Relaxed structures: Cmcm TiSi2(010) on P-421m BaSe3(001)

9 cells of TiSi2(010) on 2 of BaSe3(001), with [100] along [110]; the film is strained by −2.2% and −3.3% in the plane and +1.6% along its normal. The learned potential PET-MAD placed the film on the substrate, for up to three pairs of terminations. DFT then relaxed up to 6 Å on each side of the interface, with the rest of the substrate held and the rest of the film rigid, and the same atoms of each slab alone.

The interface (24 Ba, 72 Se, 72 Si and 36 Ti atoms), relaxed in r2SCAN+rVV10:
204
Lattice="7.3075 7.3075 0 -7.3075 7.3075 0 0 0 51.84" pbc="T T F"
Se -1.373 2.296 6.527
Se 1.35 5.029 6.537
Se -1.373 9.604 6.527
Se 1.35 12.337 6.537
Se -0.012 3.659 7.917
Se -0.012 10.967 7.917
Ba -3.657 3.667 8.449
Ba 3.65 3.667 8.449
Ba -0.002 0.019 8.452
Ba -0.002 7.326 8.452
Se -3.648 7.317 9.302
Se 3.659 7.317 9.302
Se -2.219 5.875 10.53
Se 5.088 5.875 10.53
Se -5.087 8.744 10.538
Se 2.22 8.744 10.538
Se -1.421 2.237 10.704
Se 1.414 5.074 10.701
Se -1.421 9.545 10.704
Se 1.414 12.381 10.701
Se 0 3.654 12.005
Se 0 10.961 12.005
Ba 0 0 12.73
Ba -3.654 3.654 12.73
Ba 3.654 3.654 12.73
Ba 0 7.308 12.73
Se -3.654 7.308 13.454
Se 3.654 7.308 13.454
Se -2.256 5.91 14.786
Se 5.051 5.91 14.786
Se -5.051 8.705 14.786
Se 2.256 8.705 14.786
Se -1.397 2.256 14.902
Se 1.397 5.051 14.902
Se -1.397 9.564 14.902
Se 1.397 12.359 14.902
Se 0 3.654 16.234
Se 0 10.961 16.234
Ba 0 0 16.958
Ba -3.654 3.654 16.958
Ba 3.654 3.654 16.958
Ba 0 7.308 16.958
Se -3.654 7.308 17.683
Se 3.654 7.308 17.683
Se -2.256 5.91 19.015
Se 5.051 5.91 19.015
Se -5.051 8.705 19.015
Se 2.256 8.705 19.015
Se -1.397 2.256 19.131
Se 1.397 5.051 19.131
Se -1.397 9.564 19.131
Se 1.397 12.359 19.131
Se 0 3.654 20.463
Se 0 10.961 20.463
Ba 0 0 21.187
Ba -3.654 3.654 21.187
Ba 3.654 3.654 21.187
Ba 0 7.308 21.187
Se -3.654 7.308 21.911
Se 3.654 7.308 21.911
Se -2.256 5.91 23.243
Se 5.051 5.91 23.243
Se -5.051 8.705 23.243
Se 2.256 8.705 23.243
Se -1.397 2.256 23.359
Se 1.397 5.051 23.359
Se -1.397 9.564 23.359
Se 1.397 12.359 23.359
Se 0 3.654 24.691
Se 0 10.961 24.691
Ba 0 0 25.416
Ba -3.654 3.654 25.416
Ba 3.654 3.654 25.416
Ba 0 7.308 25.416
Se 3.623 7.342 26.133
Se -3.679 7.333 26.163
Se 5.044 5.929 27.421
Se -2.27 5.943 27.506
Se -5.07 8.729 27.496
Se 2.257 8.723 27.508
Se -1.432 2.194 27.566
Se 1.391 5.163 27.588
Se -1.455 9.602 27.63
Se 1.412 12.357 27.657
Se -0.043 3.69 28.813
Se -0.048 10.986 28.954
Ba 3.602 3.812 29.614
Ba -3.54 3.681 29.682
Ba -0.113 7.393 29.716
Ba 0.002 14.591 29.654
Se 4.624 6.51 31.475
Se 1.981 9.035 31.547
Se 1.69 1.986 31.622
Se -2.167 9.196 31.63
Se 1.722 12.606 31.674
Se -0.98 4.812 31.753
Ti 0.837 10.466 33.446
Ti 3.223 7.97 33.493
Ti -4.059 10.287 33.544
Ti 5.603 5.628 33.572
Ti -6.443 8.013 33.623
Ti -1.623 3.221 33.711
Ti -4.138 5.553 33.684
Ti 0.665 5.56 33.701
Ti -1.688 8.028 33.712
Si 3.117 5.466 34.037
Si 0.755 7.992 34.082
Si 5.707 8.079 34.085
Si 0.807 3.144 34.239
Si 3.258 10.438 34.169
Si -1.603 10.511 34.169
Si 0.711 12.876 34.226
Si -1.735 5.63 34.333
Si -4.072 7.933 34.343
Si 1.983 6.786 35.705
Si -2.917 11.681 35.743
Si -0.454 4.373 35.837
Si 6.826 6.832 35.807
Si -5.318 9.241 35.827
Si 4.436 9.22 35.767
Si -0.419 9.253 35.759
Si 1.967 11.651 35.772
Si -2.894 6.799 36.012
Ti -0.458 1.933 36.478
Ti -2.918 4.338 36.492
Ti 1.987 4.378 36.472
Ti -5.345 6.799 36.501
Ti -0.429 6.833 36.486
Ti 4.396 6.801 36.465
Ti 1.998 9.225 36.458
Ti -2.88 9.255 36.488
Ti -0.475 11.688 36.464
Si -1.68 3.147 38.475
Si 0.759 3.157 38.475
Si -4.118 5.581 38.482
Si -1.679 5.59 38.48
Si 0.762 5.595 38.472
Si 3.192 5.59 38.464
Si -6.552 8.029 38.475
Si -4.114 8.025 38.483
Si -1.669 8.03 38.478
Si 0.766 8.029 38.469
Si 3.199 8.018 38.466
Si 5.626 8.024 38.466
Si -4.113 10.463 38.468
Si -1.675 10.47 38.471
Si 0.759 10.459 38.465
Si 3.189 10.453 38.472
Si -1.689 12.904 38.472
Si 0.748 12.895 38.479
Ti -0.462 4.373 40.472
Ti -2.897 6.809 40.472
Ti 1.974 6.809 40.472
Ti -5.333 9.245 40.472
Ti -0.462 9.245 40.472
Ti 4.41 9.245 40.472
Ti -2.897 11.68 40.472
Ti 1.974 11.68 40.472
Ti -0.462 14.116 40.472
Si -0.462 1.937 41.121
Si -2.898 4.373 41.121
Si 1.974 4.373 41.121
Si -5.333 6.809 41.121
Si -0.462 6.809 41.121
Si 4.41 6.809 41.121
Si -2.898 9.244 41.121
Si 1.974 9.244 41.121
Si -0.462 11.68 41.121
Si -1.681 3.153 42.76
Si -4.117 5.589 42.76
Si 0.755 5.589 42.76
Si -6.553 8.024 42.76
Si -1.681 8.024 42.76
Si 3.19 8.024 42.76
Si -4.117 10.46 42.76
Si 0.755 10.46 42.76
Si -1.681 12.896 42.76
Ti 0.754 3.152 43.288
Ti -1.682 5.588 43.288
Ti 3.189 5.588 43.288
Ti -4.118 8.024 43.288
Ti 0.754 8.024 43.288
Ti 5.625 8.024 43.288
Ti -1.682 10.46 43.288
Ti 3.189 10.46 43.288
Ti 0.754 12.896 43.288
Si -0.463 1.935 45.346
Si -2.898 4.37 45.346
Si -0.466 4.368 45.341
Si 1.973 4.37 45.346
Si -5.334 6.806 45.346
Si -2.902 6.804 45.341
Si -0.463 6.806 45.346
Si 1.97 6.804 45.341
Si 4.409 6.806 45.346
Si -5.338 9.24 45.341
Si -2.898 9.242 45.346
Si -0.466 9.24 45.341
Si 1.973 9.242 45.346
Si 4.406 9.24 45.341
Si -2.902 11.676 45.341
Si -0.463 11.678 45.346
Si 1.97 11.676 45.341
Si -0.466 14.112 45.341

The strained slab of Cmcm TiSi2(010) alone (72 Si and 36 Ti atoms), relaxed in r2SCAN+rVV10:
108
Lattice="7.3075 7.3075 0 -7.3075 7.3075 0 0 0 25.6" pbc="T T F"
Si -1.694 5.612 6.291
Si 3.175 5.611 6.286
Si 0.737 12.916 6.295
Ti -1.741 3.211 6.936
Ti 3.13 3.214 6.94
Ti -4.132 5.611 6.887
Ti 0.743 5.61 6.897
Ti 5.607 5.611 6.897
Ti -6.524 8.01 6.936
Ti -1.65 8.015 6.932
Ti 3.219 8.009 6.941
Ti 0.692 10.514 6.934
Si 0.71 3.181 7.405
Si -4.103 8.039 7.395
Si 0.77 8.037 7.407
Si 5.64 8.041 7.404
Si -1.729 10.492 7.407
Si 3.145 10.491 7.397
Si -0.659 4.525 8.797
Si 4.212 4.529 8.798
Si -2.734 6.699 8.791
Si 2.138 6.694 8.799
Si 1.776 11.832 8.791
Si -0.299 14.005 8.797
Si -5.349 9.261 8.997
Si -0.479 9.265 8.999
Si 4.392 9.268 8.998
Ti -0.478 1.957 9.649
Ti -2.915 9.264 9.649
Ti 1.958 9.265 9.649
Ti -3.025 4.371 9.7
Ti 1.848 4.367 9.704
Ti -5.241 6.852 9.7
Ti -0.371 6.854 9.703
Ti 4.502 6.856 9.704
Ti -0.588 11.676 9.703
Si -1.709 3.181 11.656
Si 0.721 3.174 11.687
Si 3.162 3.181 11.658
Si -4.133 5.611 11.686
Si -1.697 5.611 11.669
Si 0.739 5.611 11.687
Si 3.175 5.611 11.669
Si 5.611 5.611 11.687
Si -6.556 8.041 11.656
Si -4.115 8.048 11.686
Si -1.685 8.041 11.656
Si 0.757 8.048 11.686
Si 3.187 8.042 11.658
Si 5.629 8.049 11.687
Si -1.714 10.481 11.686
Si 0.727 10.489 11.656
Si 3.157 10.482 11.685
Si 0.739 12.918 11.669
Ti 1.957 1.957 13.686
Ti -0.479 4.393 13.686
Ti 4.393 4.393 13.686
Ti -2.914 6.829 13.686
Ti 1.957 6.829 13.686
Ti 6.829 6.829 13.686
Ti -0.479 9.265 13.686
Ti 4.393 9.265 13.686
Ti 1.957 11.701 13.686
Si -0.479 1.957 14.335
Si -2.915 4.393 14.335
Si 1.957 4.393 14.335
Si -5.351 6.829 14.335
Si -0.479 6.829 14.335
Si 4.393 6.829 14.335
Si -2.915 9.265 14.335
Si 1.957 9.265 14.335
Si -0.479 11.701 14.335
Si 0.738 0.737 15.974
Si -1.698 3.173 15.974
Si 3.173 3.173 15.974
Si -4.134 5.609 15.974
Si 0.738 5.609 15.974
Si 5.609 5.609 15.974
Si -1.698 8.045 15.974
Si 3.173 8.045 15.974
Si 0.738 10.481 15.974
Ti 0.737 3.172 16.503
Ti -1.699 5.608 16.503
Ti 3.172 5.608 16.503
Ti -4.135 8.044 16.503
Ti 0.737 8.044 16.503
Ti 5.608 8.044 16.503
Ti -1.699 10.48 16.503
Ti 3.172 10.48 16.503
Ti 0.736 12.916 16.503
Si -0.48 1.955 18.56
Si 1.953 1.953 18.556
Si -2.915 4.391 18.56
Si -0.483 4.389 18.556
Si 1.956 4.391 18.56
Si 4.389 4.389 18.556
Si -5.351 6.827 18.56
Si -2.919 6.824 18.556
Si -0.48 6.827 18.56
Si 1.953 6.824 18.556
Si 4.392 6.827 18.56
Si 6.825 6.824 18.556
Si -2.915 9.262 18.56
Si -0.483 9.26 18.556
Si 1.956 9.262 18.56
Si 4.389 9.26 18.556
Si -0.48 11.698 18.56
Si 1.953 11.696 18.556

The interface (24 Ba, 72 Se, 72 Si and 36 Ti atoms), relaxed in r2SCAN+rVV10:
204
Lattice="7.3075 7.3075 0 -7.3075 7.3075 0 0 0 53.76" pbc="T T F"
Se -1.373 2.296 7.381
Se 1.35 5.029 7.391
Se -1.373 9.604 7.381
Se 1.35 12.337 7.391
Se -0.012 3.659 8.771
Se -0.012 10.967 8.771
Ba -0.002 0.019 9.306
Ba -3.657 3.667 9.302
Ba 3.65 3.667 9.302
Ba -0.002 7.326 9.306
Se -3.648 7.317 10.155
Se 3.659 7.317 10.155
Se -2.219 5.875 11.384
Se 5.088 5.875 11.384
Se -5.087 8.744 11.392
Se 2.22 8.744 11.392
Se -1.421 2.237 11.557
Se 1.414 5.074 11.555
Se -1.421 9.545 11.557
Se 1.414 12.381 11.555
Se 0 3.654 12.859
Se 0 10.961 12.859
Ba 0 0 13.584
Ba -3.654 3.654 13.584
Ba 3.654 3.654 13.584
Ba 0 7.308 13.584
Se -3.654 7.308 14.308
Se 3.654 7.308 14.308
Se -2.256 5.91 15.64
Se 5.051 5.91 15.64
Se -5.051 8.705 15.64
Se 2.256 8.705 15.64
Se -1.397 2.256 15.756
Se 1.397 5.051 15.756
Se -1.397 9.564 15.756
Se 1.397 12.359 15.756
Se 0 3.654 17.088
Se 0 10.961 17.088
Ba 0 0 17.812
Ba -3.654 3.654 17.812
Ba 3.654 3.654 17.812
Ba 0 7.308 17.812
Se -3.654 7.308 18.537
Se 3.654 7.308 18.537
Se -2.256 5.91 19.868
Se 5.051 5.91 19.868
Se -5.051 8.705 19.868
Se 2.256 8.705 19.868
Se -1.397 2.256 19.984
Se 1.397 5.051 19.984
Se -1.397 9.564 19.984
Se 1.397 12.359 19.984
Se 0 3.654 21.316
Se 0 10.961 21.316
Ba 0 0 22.041
Ba -3.654 3.654 22.041
Ba 3.654 3.654 22.041
Ba 0 7.308 22.041
Se -3.654 7.308 22.765
Se 3.654 7.308 22.765
Se -2.256 5.91 24.097
Se 5.051 5.91 24.097
Se -5.051 8.705 24.097
Se 2.256 8.705 24.097
Se -1.397 2.256 24.213
Se 1.397 5.051 24.213
Se -1.397 9.564 24.213
Se 1.397 12.359 24.213
Se 0 3.654 25.545
Se 0 10.961 25.545
Ba 0 0 26.269
Ba -3.654 3.654 26.269
Ba 3.654 3.654 26.269
Ba 0 7.308 26.269
Se -3.587 7.32 26.843
Se 3.552 7.398 27.013
Se -2.232 5.886 28.18
Se -5.058 8.57 28.225
Se 1.446 5.04 28.344
Se 4.943 5.921 28.268
Se -1.387 9.543 28.312
Se 2.259 8.829 28.424
Se -1.494 2.329 28.827
Se 1.175 12.831 28.882
Se -0.106 10.966 29.744
Se 0.143 3.761 29.842
Ba 0.074 7.253 30.446
Ba -3.723 10.441 30.497
Ba -3.734 4.278 30.641
Ba 6.145 7.093 31.012
Se -2.884 7.467 31.554
Se 2.378 5.616 32.15
Se 1.243 1.608 32.706
Se 3.579 8.904 32.673
Se -1.279 11.399 32.652
Se -1.255 4.164 32.782
Si 1.896 7.456 33.486
Si -2.475 7.773 33.815
Si 2.483 2.88 34.349
Si -0.013 5.424 34.293
Si 0.02 10.129 34.276
Si -0.075 0.396 34.399
Si -4.917 5.302 34.391
Si 4.793 5.353 34.411
Si -2.461 2.909 34.621
Ti 0.003 2.874 34.882
Ti 2.386 5.283 34.914
Ti -2.504 5.381 34.946
Ti -4.914 7.735 34.945
Ti -0.107 7.762 34.946
Ti 4.807 7.781 34.922
Ti -2.417 10.179 34.949
Ti 2.406 10.211 34.936
Ti -0.055 12.588 34.961
Si -1.254 1.657 36.916
Si 1.19 1.653 36.915
Si -3.718 4.117 36.934
Si -1.275 4.115 36.882
Si 1.17 4.094 36.919
Si 3.606 4.09 36.899
Si -6.125 6.533 36.94
Si -3.698 6.548 36.949
Si -1.279 6.546 36.936
Si 1.166 6.536 36.887
Si 3.599 6.535 36.889
Si 6.039 6.533 36.907
Si -3.694 8.959 36.922
Si -1.269 8.975 36.935
Si 1.162 8.973 36.89
Si 3.593 8.967 36.882
Si -1.265 11.405 36.912
Si 1.169 11.408 36.93
Ti -0.049 0.448 38.934
Ti -2.479 2.88 38.914
Ti 2.384 2.877 38.935
Ti -4.922 5.319 38.949
Ti -0.05 5.313 38.928
Ti 4.82 5.32 38.934
Ti 2.387 7.754 38.932
Ti -0.046 10.189 38.949
Ti -2.486 7.755 38.967
Si -0.049 2.882 39.565
Si -2.485 5.318 39.565
Si 2.386 5.318 39.565
Si -4.921 7.753 39.565
Si -0.049 7.753 39.565
Si 4.822 7.753 39.565
Si -2.485 10.189 39.565
Si 2.386 10.189 39.565
Si -0.049 12.625 39.565
Si -1.266 1.661 41.177
Si -3.701 4.097 41.177
Si 1.17 4.097 41.177
Si -6.137 6.533 41.177
Si -1.266 6.533 41.177
Si 3.606 6.533 41.177
Si -3.701 8.969 41.177
Si 1.17 8.969 41.177
Si -1.266 11.405 41.177
Ti 1.171 1.661 41.771
Ti -1.265 4.096 41.771
Ti 3.607 4.096 41.771
Ti -3.701 6.532 41.771
Ti 1.171 6.532 41.771
Ti 6.043 6.532 41.771
Ti -1.265 8.968 41.771
Ti 3.607 8.968 41.771
Ti 1.171 11.404 41.771
Si -0.046 0.445 43.781
Si -2.482 2.881 43.781
Si -0.046 2.88 43.791
Si 2.389 2.881 43.781
Si -4.918 5.317 43.781
Si -2.482 5.316 43.791
Si -0.046 5.317 43.781
Si 2.389 5.316 43.791
Si 4.825 5.317 43.781
Si -4.918 7.752 43.791
Si -2.482 7.753 43.781
Si -0.046 7.752 43.791
Si 2.389 7.752 43.781
Si 4.825 7.752 43.791
Si -2.482 10.187 43.791
Si -0.046 10.188 43.781
Si 2.389 10.187 43.791
Si -0.046 12.623 43.791
Ti -1.269 1.66 45.758
Ti -3.705 4.096 45.758
Ti 1.167 4.096 45.758
Ti -6.14 6.532 45.758
Ti -1.269 6.532 45.758
Ti 3.603 6.532 45.758
Ti -3.705 8.967 45.758
Ti 1.167 8.967 45.758
Ti -1.269 11.403 45.758
Si 1.167 1.66 46.416
Si -1.268 4.096 46.416
Si 3.603 4.096 46.416
Si -3.704 6.532 46.416
Si 1.167 6.532 46.416
Si 6.039 6.532 46.416
Si -1.268 8.967 46.416
Si 3.603 8.967 46.416
Si 1.168 11.403 46.416

The strained slab of Cmcm TiSi2(010) alone (72 Si and 36 Ti atoms), relaxed in r2SCAN+rVV10:
108
Lattice="7.3075 7.3075 0 -7.3075 7.3075 0 0 0 25.6" pbc="T T F"
Si -0.048 0.446 6.808
Si -2.484 2.882 6.808
Si 2.388 2.882 6.808
Si -4.92 5.318 6.808
Si -0.048 5.318 6.808
Si 4.824 5.318 6.808
Si -2.484 7.754 6.808
Si 2.388 7.754 6.808
Si -0.048 10.19 6.808
Ti -0.048 2.882 7.374
Ti -2.484 5.318 7.374
Ti 2.388 5.318 7.374
Ti -4.92 7.754 7.374
Ti -0.048 7.754 7.374
Ti 4.823 7.754 7.374
Ti -2.484 10.19 7.374
Ti 2.388 10.19 7.374
Ti -0.048 12.626 7.374
Si -1.266 1.664 9.36
Si 1.17 1.664 9.35
Si -3.702 4.1 9.36
Si -1.266 4.1 9.35
Si 1.17 4.1 9.36
Si 3.606 4.1 9.35
Si -6.138 6.536 9.36
Si -3.702 6.536 9.35
Si -1.266 6.536 9.36
Si 1.17 6.536 9.35
Si 3.605 6.536 9.36
Si 6.042 6.536 9.35
Si -3.702 8.972 9.36
Si -1.266 8.972 9.35
Si 1.17 8.972 9.36
Si 3.606 8.972 9.35
Si -1.266 11.408 9.36
Si 1.17 11.408 9.35
Ti -0.048 0.447 11.369
Ti -2.484 2.882 11.369
Ti 2.387 2.882 11.369
Ti -4.92 5.318 11.369
Ti -0.048 5.318 11.369
Ti 4.823 5.318 11.369
Ti -2.484 7.754 11.369
Ti 2.388 7.754 11.369
Ti -0.048 10.19 11.369
Si -0.049 2.883 12.001
Si -2.485 5.319 12.001
Si 2.387 5.319 12.001
Si -4.92 7.754 12.001
Si -0.049 7.755 12.001
Si 4.823 7.755 12.001
Si -2.485 10.19 12.001
Si 2.387 10.19 12.001
Si -0.049 12.626 12.001
Si -1.265 1.662 13.613
Si -3.701 4.098 13.613
Si 1.171 4.098 13.613
Si -6.137 6.534 13.613
Si -1.265 6.534 13.613
Si 3.607 6.534 13.613
Si -3.701 8.97 13.613
Si 1.171 8.97 13.613
Si -1.265 11.406 13.613
Ti 1.172 1.662 14.207
Ti -1.264 4.097 14.207
Ti 3.608 4.097 14.207
Ti -3.7 6.533 14.207
Ti 1.172 6.533 14.207
Ti 6.044 6.533 14.207
Ti -1.264 8.969 14.207
Ti 3.608 8.969 14.207
Ti 1.172 11.405 14.207
Si -0.046 0.446 16.217
Si -2.482 2.882 16.217
Si -0.046 2.881 16.227
Si 2.39 2.882 16.217
Si -4.917 5.318 16.217
Si -2.481 5.317 16.227
Si -0.046 5.318 16.217
Si 2.39 5.317 16.227
Si 4.826 5.318 16.217
Si -4.917 7.753 16.227
Si -2.481 7.753 16.217
Si -0.046 7.753 16.227
Si 2.39 7.754 16.217
Si 4.826 7.753 16.227
Si -2.481 10.188 16.227
Si -0.046 10.189 16.217
Si 2.39 10.188 16.227
Si -0.046 12.624 16.227
Ti -1.268 1.661 18.194
Ti -3.704 4.097 18.194
Ti 1.168 4.097 18.194
Ti -6.14 6.533 18.194
Ti -1.268 6.533 18.194
Ti 3.604 6.533 18.194
Ti -3.704 8.969 18.194
Ti 1.168 8.969 18.194
Ti -1.268 11.404 18.194
Si 1.168 1.661 18.851
Si -1.268 4.097 18.851
Si 3.604 4.097 18.851
Si -3.703 6.532 18.851
Si 1.168 6.532 18.851
Si 6.04 6.532 18.851
Si -1.268 8.968 18.851
Si 3.604 8.968 18.851
Si 1.168 11.404 18.851
